Relaxed structures from a DFT study of interstitial Cl in amorphous In-Zn oxide (In:Zn = 2:1)

They can include metastable forms and reference structures, such as a clean host or a free molecule. Learned potentials proposed many of the starting structures, and made any amorphous part.

A periodic cell (ClIn48O96Zn24, charge -1), relaxed in r2SCAN:
169
Lattice="13.0532 0 0 0 13.0532 0 0 0 13.0532" pbc="T T T"
O 9.856 8.91 0.032
O 5.226 1.113 0.301
O 0.38 7.846 0.337
Zn 10.275 10.791 0.379
O 4.825 11.473 0.413
In 0.968 12.193 0.38
Zn 4.442 4.597 0.512
O 5.205 6.337 0.483
Zn 6.575 10.493 0.604
In 11.064 0.729 0.723
O 7.106 3.407 0.743
O 9.215 12.674 0.721
O 11.992 11.813 0.845
Zn 3.438 7.246 0.903
O 12.608 4.934 1.015
In 7.342 5.561 0.952
O 2.499 0.555 1.079
O 2.647 5.469 1.148
O 12.902 1.581 1.282
O 9.438 4.793 1.264
O 7.868 7.554 1.524
O 3.424 9.047 1.492
O 4.083 3.174 1.853
In 4.405 12.915 1.89
Zn 7.816 12.649 1.991
Zn 5.976 2.416 2.079
Zn 8.706 3.121 2.063
In 0.202 6.909 2.131
O 11.174 7.301 2.057
Zn 9.571 8.45 2.147
O 10.406 2.135 2.218
In 12.286 3.335 2.318
O 7.178 10.751 2.349
O 1.209 11.548 2.419
O 10.269 10.324 2.454
O 6.277 0.513 2.667
Zn 10.216 5.805 2.744
In 1.077 0.757 2.815
O 6.287 5.533 2.814
In 12.295 10.713 2.795
O 0.519 8.886 3.011
In 2.722 4.309 3.053
In 2.573 9.986 3.095
In 6.647 7.59 3.268
O 0.995 3.002 3.507
O 1.327 5.879 3.547
O 4.007 11.587 3.474
O 7.477 2.798 3.568
Zn 10.552 0.79 3.69
O 8.93 12.865 3.705
O 12.268 13 3.708
O 11.543 4.647 3.76
Zn 5.668 10.611 3.808
O 8.493 8.576 3.95
In 8.809 10.686 3.981
O 2.592 0.997 4.14
O 8.97 5.635 4.213
O 5.242 8.772 4.252
In 7.038 4.658 4.559
In 7.259 0.595 4.741
O 12.12 10.285 4.909
O 6.964 11.41 4.965
O 3.521 4.033 5.058
In 0.069 5.244 5.095
In 0.447 8.685 5.125
O 2.37 9.431 5.067
O 5.395 1.039 5.275
Zn 10.129 4.477 5.253
O 6.669 6.671 5.293
Zn 12.675 12.153 5.393
In 3.703 12.872 5.4
In 1.725 2.318 5.535
Cl 10.045 2.119 5.603
In 8.622 7.382 5.689
Zn 4.792 2.7 5.9
O 9.406 10.586 6.019
O 0.502 6.957 6.141
O 1.421 12.174 6.162
O 6.41 3.665 6.333
In 5.332 8.039 6.283
O 1.192 4.111 6.495
O 11.629 4.703 6.48
O 10.464 7.764 6.52
O 4.359 11.319 6.493
O 0.046 1.654 6.656
O 3.273 1.614 6.796
O 8.883 5.217 6.797
In 11.149 9.851 6.819
O 8.058 0.057 6.887
In 3.013 5.06 6.921
In 2.367 10.363 6.942
In 7.558 10.872 6.862
O 7.28 8.686 7.081
O 11.603 12.228 7.077
O 0.316 9.449 7.327
O 4.658 6.303 7.427
O 3.999 9.07 7.63
In 10.062 0.44 7.681
In 12.56 3.306 7.787
In 7.847 3.782 7.808
In 10.588 6.04 7.775
In 0.485 13.032 7.881
Zn 0.647 7.458 8.063
O 2.109 6.173 8.47
In 4.652 11.474 8.54
O 8.77 2.111 8.641
O 2.592 11.711 8.643
O 3.693 3.756 8.692
O 5.218 0.493 8.829
In 7.277 0.479 8.848
O 6.759 11.213 8.765
In 3.502 1.658 8.894
Zn 5.251 5.072 8.917
Zn 7.645 7.957 8.867
O 10.896 9.703 8.877
O 10.95 4.224 9.016
O 12.065 6.87 9.033
In 3.597 7.672 9.082
O 11.556 1.321 9.178
O 9.122 6.723 9.272
O 1.494 1.169 9.364
Zn 12.96 9.785 9.387
O 0.616 3.832 9.505
O 9.172 12.578 9.453
O 6.885 4.383 9.567
O 1.702 8.647 9.579
O 0.058 11.725 9.559
O 5.841 8.114 9.761
Zn 9.543 10.704 9.811
In 2.466 4.778 10.165
In 10.575 8.041 10.248
In 10.203 2.694 10.295
O 4.196 6.006 10.32
O 8.512 9.135 10.322
In 12.29 5.286 10.432
In 1.971 12.323 10.515
Zn 8.433 5.46 10.565
In 6.555 9.991 10.581
In 11.64 12.712 10.633
O 4.637 10.986 10.688
O 7.073 1.075 10.991
In 0.427 2.286 10.967
O 3.516 0.709 11.073
O 12.311 8.891 11.104
O 1.087 5.915 11.337
O 8.817 3.765 11.417
In 1.199 8.061 11.516
O 10.316 11.383 11.513
O 11.814 3.524 11.636
In 5.449 7.103 11.629
In 6.806 3.09 11.675
O 10.905 6.364 11.722
In 5.358 12.82 11.722
In 8.71 12.876 11.713
O 0.314 0.335 11.757
O 10.424 1.109 11.777
O 4.795 3.582 11.909
O 1.962 3.334 11.973
O 7.491 6.397 11.977
O 3.353 8.046 11.972
O 7.137 11.547 11.962
O 1.912 10.931 12.101
O 6.245 8.993 12.467
Zn 8.138 8.18 12.643
In 3.73 9.978 12.594
In 3.455 2.076 12.8
Zn 10.777 4.765 12.92
Zn 1.18 4.885 13.023
Zn 11.527 7.889 12.979

A periodic cell (ClIn48O96Zn24, charge -1), relaxed in HSE06:
169
Lattice="13.0532 0 0 0 13.0532 0 0 0 13.0532" pbc="T T T"
O 9.871 8.92 0.045
O 5.22 1.101 0.291
O 0.392 7.811 0.32
Zn 10.279 10.805 0.387
O 4.821 11.463 0.421
In 0.96 12.247 0.387
Zn 4.452 4.6 0.517
O 5.207 6.346 0.469
Zn 6.564 10.48 0.603
In 11.056 0.735 0.727
O 7.113 3.416 0.741
O 9.214 12.683 0.72
O 11.993 11.835 0.849
In 7.355 5.566 0.94
Zn 3.453 7.258 0.905
O 12.617 4.899 1.014
O 2.512 0.572 1.098
O 9.449 4.794 1.25
O 2.66 5.469 1.155
O 12.899 1.555 1.307
O 7.89 7.543 1.524
O 3.393 9.069 1.497
O 4.094 3.184 1.865
In 4.422 12.916 1.881
Zn 7.825 12.636 2.006
Zn 5.99 2.438 2.108
Zn 8.723 3.127 2.053
In 0.199 6.945 2.135
O 11.184 7.281 2.063
Zn 9.598 8.454 2.138
O 10.422 2.125 2.226
In 12.309 3.32 2.327
O 7.18 10.746 2.349
O 1.193 11.572 2.411
O 10.276 10.337 2.476
O 6.282 0.519 2.659
Zn 10.234 5.777 2.746
In 1.073 0.75 2.832
O 6.325 5.542 2.805
In 12.287 10.749 2.813
In 2.717 4.307 3.046
O 0.501 8.917 3.008
In 2.554 10.03 3.078
In 6.679 7.579 3.263
O 1.018 2.986 3.497
O 1.305 5.87 3.515
O 4.016 11.603 3.467
O 7.491 2.819 3.552
Zn 10.544 0.786 3.707
O 8.921 12.849 3.73
O 12.264 12.986 3.732
O 11.558 4.615 3.767
Zn 5.664 10.589 3.795
O 8.506 8.571 3.946
In 8.805 10.671 3.992
O 2.531 0.954 4.203
O 8.997 5.638 4.228
O 5.271 8.743 4.241
In 7.072 4.662 4.543
In 7.243 0.541 4.752
O 12.104 10.286 4.927
O 3.522 4.048 5.04
O 2.336 9.534 5.048
O 6.954 11.384 4.978
In 0.07 5.269 5.08
In 0.458 8.728 5.119
O 5.391 1.035 5.246
Zn 10.143 4.463 5.264
O 6.696 6.662 5.287
Zn 12.671 12.143 5.427
In 3.716 12.878 5.411
Cl 10.042 2.107 5.622
In 1.714 2.314 5.554
In 8.628 7.385 5.679
Zn 4.801 2.708 5.861
O 9.39 10.557 6.028
O 0.489 6.99 6.093
O 6.43 3.654 6.292
In 5.342 8.008 6.264
O 1.378 12.19 6.261
O 1.199 4.131 6.458
O 11.645 4.743 6.479
O 4.328 11.348 6.536
O 10.433 7.759 6.55
O 0.039 1.695 6.687
O 3.286 1.644 6.791
O 8.894 5.177 6.804
In 11.133 9.832 6.823
O 8.04 0.039 6.897
In 3.029 5.045 6.906
In 7.549 10.853 6.87
In 2.363 10.383 6.963
O 7.268 8.675 7.075
O 11.562 12.248 7.09
O 0.311 9.444 7.334
O 4.665 6.274 7.402
O 3.956 9 7.54
In 10.028 0.435 7.706
In 12.574 3.362 7.767
In 7.831 3.757 7.786
In 10.562 6.026 7.78
In 0.398 0.015 7.916
Zn 0.64 7.448 8.032
O 2.114 6.166 8.431
O 8.756 2.098 8.631
In 4.655 11.523 8.57
O 3.675 3.759 8.7
O 2.615 11.623 8.712
O 5.22 0.525 8.809
O 6.736 11.202 8.756
In 7.271 0.469 8.858
In 3.499 1.671 8.883
Zn 5.236 5.077 8.925
Zn 7.64 7.967 8.87
O 10.902 9.698 8.877
O 10.961 4.201 9.005
O 12.061 6.841 9.014
In 3.594 7.668 9.04
O 11.534 1.28 9.201
O 9.123 6.723 9.278
O 1.503 1.163 9.358
Zn 12.976 9.793 9.386
O 0.62 3.832 9.492
O 6.882 4.393 9.517
O 9.135 12.567 9.466
O 1.71 8.611 9.581
O 0.053 11.738 9.581
O 5.826 8.129 9.764
Zn 9.561 10.699 9.829
In 2.453 4.8 10.136
In 10.593 8.023 10.211
In 10.206 2.687 10.292
O 4.175 6.032 10.314
O 8.51 9.139 10.313
In 12.281 5.274 10.42
Zn 8.39 5.443 10.547
In 1.968 12.346 10.515
In 6.558 9.994 10.591
O 4.664 10.996 10.71
In 11.649 12.726 10.666
O 7.064 1.057 10.998
In 0.444 2.304 10.959
O 3.529 0.71 11.064
O 12.32 8.858 11.089
O 1.079 5.894 11.321
O 8.784 3.731 11.369
In 1.205 8.023 11.501
O 10.326 11.402 11.515
O 11.821 3.518 11.611
In 5.441 7.123 11.626
In 6.809 3.054 11.703
O 10.922 6.363 11.704
In 5.361 12.806 11.739
In 8.71 12.873 11.715
O 0.316 0.37 11.757
O 10.411 1.115 11.791
O 4.817 3.57 11.923
O 1.978 3.329 11.964
O 7.479 6.391 11.972
O 3.346 8.072 11.993
O 7.144 11.547 11.97
O 1.916 10.999 12.122
O 6.279 8.982 12.46
Zn 8.156 8.167 12.64
In 3.691 10.001 12.605
In 3.469 2.073 12.786
Zn 10.836 4.795 12.942
Zn 11.541 7.903 12.945
Zn 1.199 4.888 13.025

A periodic cell (In48O96Zn24), relaxed in r2SCAN:
168
Lattice="13.0532 0 0 0 13.0532 0 0 0 13.0532" pbc="T T T"
Zn 1.035 4.93 0.004
O 9.889 8.848 0.193
O 5.204 1.149 0.323
O 0.223 7.853 0.316
Zn 4.273 4.684 0.449
Zn 10.284 10.774 0.433
O 4.847 11.522 0.439
In 0.956 12.307 0.418
O 5.23 6.331 0.641
Zn 6.597 10.534 0.621
In 11.04 0.681 0.821
O 9.192 12.656 0.762
O 7.185 3.393 0.871
O 12.008 11.799 0.868
Zn 3.454 7.313 1.018
O 2.543 0.593 1.135
In 7.322 5.546 1.064
O 12.535 4.986 1.176
O 2.557 5.573 1.161
O 12.94 1.509 1.284
O 9.422 4.788 1.316
O 7.934 7.499 1.61
O 3.474 9.12 1.568
Zn 5.798 2.432 1.81
O 3.978 3.261 1.813
In 4.456 12.939 1.947
Zn 7.812 12.809 2.052
In 0.228 7.015 2.163
Zn 9.721 8.417 2.245
O 10.421 2.076 2.293
Zn 8.74 3.128 2.274
In 12.275 3.246 2.31
O 7.156 10.897 2.359
Zn 10.6 5.643 2.497
O 10.31 10.362 2.491
O 1.254 11.618 2.455
O 6.33 0.781 2.725
O 11.271 7.335 2.738
In 12.327 10.795 2.833
In 1.133 0.77 2.893
O 0.602 8.977 3
In 2.636 4.339 3.08
O 6.641 5.467 3.102
In 2.585 10.061 3.154
In 6.773 7.577 3.375
O 0.962 2.982 3.544
O 4.076 11.628 3.54
O 1.216 5.85 3.59
O 8.984 12.946 3.728
O 12.305 13.017 3.732
O 11.291 4.385 3.83
Zn 5.722 10.612 3.841
O 8.531 8.686 3.911
In 8.813 10.811 3.933
Zn 10.617 0.912 4.034
O 2.695 1.043 4.182
O 8.19 3.009 4.165
O 5.335 8.751 4.313
In 7.453 0.796 4.858
O 12.169 10.303 4.942
In 7.188 4.745 4.982
O 7.001 11.509 4.953
O 3.488 4.057 5.077
In 12.949 5.148 5.071
In 0.449 8.655 5.101
O 2.413 9.358 5.096
Zn 10.081 3.541 5.289
O 5.546 1.151 5.365
Zn 12.748 12.213 5.413
In 3.861 12.94 5.443
O 7.014 6.832 5.468
In 1.78 2.338 5.582
O 10.25 1.686 5.765
In 8.65 8.155 5.905
Zn 4.785 2.763 5.956
O 0.279 6.908 6.071
O 9.291 10.34 6.054
O 1.502 12.134 6.151
In 5.319 8.063 6.332
O 11.545 4.424 6.44
O 8.887 4.795 6.433
O 1.149 4.124 6.501
O 6.223 3.846 6.632
O 10.486 7.767 6.611
O 4.48 11.371 6.561
O 0.147 1.571 6.674
O 3.335 1.616 6.843
In 11.233 9.987 6.845
O 8.068 0.089 6.939
In 2.953 5.098 6.929
In 2.424 10.361 6.937
In 7.459 11.046 6.887
O 11.644 12.182 7.083
O 7.117 8.9 7.228
O 4.626 6.341 7.428
O 0.381 9.387 7.359
In 10.141 0.576 7.527
In 10.488 5.87 7.54
O 4.008 9.11 7.681
In 12.533 3.186 7.812
In 7.851 3.784 7.923
In 0.596 12.974 7.901
Zn 0.539 7.404 7.966
O 2.059 6.256 8.466
In 4.66 11.513 8.627
O 8.761 2.116 8.704
O 3.629 3.801 8.725
O 2.591 11.751 8.662
In 7.347 0.479 8.941
In 3.525 1.687 8.944
Zn 5.214 5.06 8.937
O 11.961 6.759 8.872
Zn 7.528 7.932 8.908
O 10.914 9.751 8.865
O 6.798 11.298 8.871
O 5.257 0.524 8.977
O 10.823 4.215 8.997
O 8.969 6.614 9.034
In 3.573 7.714 9.127
O 11.612 1.397 9.169
O 1.518 1.192 9.39
Zn 13.027 9.762 9.4
O 0.555 3.851 9.506
O 9.32 12.623 9.454
O 0.056 11.713 9.579
O 6.864 4.399 9.662
O 1.779 8.748 9.718
O 5.796 8.124 9.847
Zn 9.545 10.715 9.829
In 10.519 7.967 9.954
In 2.386 4.828 10.168
In 10.194 2.659 10.299
O 8.543 9.085 10.277
In 12.194 5.289 10.377
O 4.156 6.028 10.365
Zn 8.425 5.534 10.573
In 6.581 9.987 10.632
In 1.953 12.336 10.557
In 11.596 12.715 10.595
O 4.641 10.976 10.744
In 0.397 2.302 10.97
O 12.272 8.727 10.977
O 3.505 0.72 11.13
O 7.126 1.124 11.078
O 0.985 5.926 11.346
O 8.868 3.825 11.482
O 11.774 3.562 11.64
O 10.7 6.35 11.582
In 1.217 8.049 11.567
O 10.315 11.35 11.56
O 0.298 0.35 11.737
In 6.835 3.143 11.726
In 5.426 7.108 11.726
In 5.368 12.853 11.726
O 10.447 1.106 11.815
In 8.74 12.871 11.761
O 1.915 3.388 12.007
O 4.818 3.595 11.98
O 7.463 6.365 12.042
O 7.139 11.57 11.963
O 3.371 8.051 12.108
O 1.897 10.985 12.174
O 6.329 8.985 12.525
Zn 10.397 4.645 12.691
Zn 11.485 7.957 12.672
In 3.703 10.032 12.65
In 3.392 2.09 12.817
Zn 8.167 8.134 12.753
